Relaxed surfaces of AlC3Si2NTi (P3m1)

Miller indices refer to the conventional cell with roughly a = 3.1 Å, c = 10.2 Å. A slab's termination, or an adsorbate's site, needn't be the most stable one. Unless it was free, the lattice is the bulk crystal's, which may come from another functional.

A (10-11) slab (4 Al, 12 C, 4 N, 8 Si and 4 Ti atoms), relaxed in r2SCAN with the first 14 atoms held:
32
Lattice="3.0866 0 0 1.5433 10.4922 0 0 0 24.4589" pbc="T T F"
C 1.543 1.217 10.438
C 1.543 8.659 10.556
Ti 3.087 7.153 11.08
Si 1.543 4.219 11.229
Si 3.087 1.565 11.451
N 1.543 5.929 11.679
C 3.087 3.418 11.939
Al 1.543 9.119 12.52
C 3.087 0.536 13.023
C 3.087 7.978 13.141
Ti 1.543 6.472 13.665
Si 3.087 3.538 13.814
Si 1.543 0.883 14.036
N 3.087 5.248 14.264
Al 1.544 10.476 7.44
C 3.087 1.809 7.881
C 3.087 9.305 7.896
Ti 1.543 7.989 8.598
Si 1.543 2.16 8.758
Si 3.087 4.933 8.922
N 3.087 6.607 8.889
C 1.543 4.063 9.293
Al 3.087 9.845 9.926
C 1.543 2.732 14.49
Al 3.087 8.352 15.229
C 3.087 10.284 15.641
C 1.543 7.229 15.664
Ti 3.087 5.713 16.178
Si 3.087 0.445 16.393
Si 1.543 2.936 16.46
N 1.543 4.644 16.723
C 3.087 2.086 16.948

A (11-20) slab (7 Al, 21 C, 7 N, 14 Si and 7 Ti atoms), relaxed in r2SCAN:
56
Lattice="5.3462 0 0 0 10.1459 0 0 0 23.9599" pbc="T T F"
C 2.708 1.895 7.346
N 2.475 6.806 7.349
C 4.539 9.069 7.329
Al 2.943 0.038 7.362
C 4.417 4.455 7.421
Ti 0.819 7.88 7.544
Si 4.263 2.697 7.602
Si 2.817 5.195 7.612
Ti 3.513 7.87 8.729
Si 1.808 2.526 8.832
C 1.804 9.189 8.784
Al 0.029 10.142 8.807
C 0.034 1.963 8.871
C 1.767 4.444 8.901
Si 0.009 5.061 8.886
N 5.325 6.831 8.912
C 2.676 1.957 10.429
Si 4.46 2.553 10.448
C 4.463 4.471 10.447
C 4.482 9.208 10.411
Al 2.704 10.127 10.399
Si 2.681 5.076 10.465
N 2.663 6.829 10.46
Ti 0.801 7.887 10.489
C 0.015 1.957 11.98
Si 1.797 2.54 11.98
C 1.779 4.454 11.98
Si 0.004 5.051 11.98
N 0 6.827 11.98
Ti 3.466 7.826 11.98
C 1.78 9.188 11.98
Al 5.32 10.134 11.98
C 2.676 1.957 13.531
Si 4.46 2.553 13.512
C 4.463 4.471 13.513
Si 2.681 5.076 13.495
N 2.663 6.829 13.5
Ti 0.801 7.887 13.47
C 4.482 9.208 13.549
Al 2.704 10.127 13.561
N 5.325 6.831 15.048
C 0.034 1.963 15.089
Si 1.808 2.526 15.128
C 1.767 4.444 15.059
Si 0.009 5.061 15.073
Ti 3.513 7.87 15.231
C 1.804 9.189 15.175
Al 0.029 10.142 15.152
Si 2.817 5.195 16.348
Si 4.263 2.697 16.358
Ti 0.819 7.88 16.416
C 4.417 4.455 16.539
Al 2.943 0.038 16.598
C 2.708 1.895 16.614
N 2.475 6.806 16.611
C 4.539 9.069 16.63

A (0001) slab (2 Al, 6 C, 2 N, 4 Si and 2 Ti atoms), relaxed in r2SCAN with the first 8 atoms held:
16
Lattice="3.0866 0 0 -1.5433 2.6731 0 0 0 33.0171" pbc="T T F"
N 0 0 12.223
Ti 1.543 0.891 13.253
C 0 1.782 14.576
Al 0 0 15.521
C 0 0 17.496
Si 0 1.782 18.09
C 0 1.782 20.006
Si 0 0 20.6
C 0 0 7.534
Si 0 1.782 7.902
C 0 1.782 9.889
Si 0 0 10.451
N 0 0 22.368
Ti 1.543 0.891 23.391
C 0 1.782 24.766
Al 0 0 25.641

A (10-13) slab (10 Al, 30 C, 10 N, 20 Si and 10 Ti atoms), relaxed in r2SCAN with the first 32 atoms held:
80
Lattice="6.1732 0 0 1.5433 12.9325 0 0 0 24.3278" pbc="T T F"
N 1.543 3.705 10.543
N 4.63 3.705 10.543
Ti 3.087 5.066 10.484
Ti 6.173 5.066 10.484
Al 3.087 7.951 10.492
Al 6.173 7.951 10.492
C 1.543 6.657 10.605
C 4.63 6.657 10.605
Si 3.087 11.071 10.686
Si 6.173 11.071 10.686
Si 3.087 0.661 11.544
Si 6.173 0.661 11.544
C 3.087 9.5 11.716
C 6.173 9.5 11.716
C 3.087 12.574 11.875
C 6.173 12.574 11.875
N 3.087 2.048 12.641
N 6.173 2.048 12.641
Ti 1.543 3.409 12.581
Ti 4.63 3.409 12.581
Al 1.543 6.293 12.589
Al 4.63 6.293 12.589
C 3.087 4.999 12.702
C 6.173 4.999 12.702
Si 1.543 9.413 12.784
Si 4.63 9.413 12.784
Si 3.087 11.936 13.641
Si 6.173 11.936 13.641
C 1.543 7.842 13.813
C 4.63 7.842 13.813
C 1.543 10.917 13.972
C 4.63 10.917 13.972
C 1.543 0.854 7.716
C 4.63 0.854 7.716
C 1.543 2.412 7.696
C 4.63 2.412 7.696
Si 3.087 3.492 7.685
Si 6.173 3.492 7.685
N 3.087 5.146 8.213
N 6.173 5.146 8.213
C 3.087 8.255 8.447
C 6.173 8.255 8.447
Si 3.087 0.116 8.516
Si 6.173 0.116 8.516
Ti 1.543 6.628 8.51
Ti 4.63 6.628 8.51
Al 1.543 9.474 8.502
Al 4.63 9.474 8.502
C 1.543 11.244 9.465
C 4.63 11.244 9.465
Si 1.543 2.254 9.634
Si 4.63 2.254 9.634
C 3.087 1.344 9.919
C 6.173 1.344 9.919
Al 3.087 4.608 14.611
Al 6.173 4.608 14.611
N 1.543 0.406 14.723
N 4.63 0.406 14.723
Ti 3.086 1.78 14.743
Ti 6.173 1.78 14.743
C 1.543 3.388 14.832
C 4.63 3.388 14.832
Si 3.087 7.82 14.908
Si 6.173 7.82 14.908
Si 1.543 10.33 15.839
Si 4.63 10.33 15.839
C 3.087 6.167 15.944
C 6.173 6.167 15.944
C 3.087 9.35 15.917
C 6.173 9.35 15.917
Ti 1.543 0.065 16.686
Ti 4.63 0.065 16.686
Si 1.543 5.458 16.679
Si 4.63 5.458 16.679
N 1.543 11.808 16.762
N 4.63 11.808 16.762
C 3.086 1.705 16.9
C 6.173 1.705 16.9
Al 1.543 2.895 16.89
Al 4.63 2.895 16.89
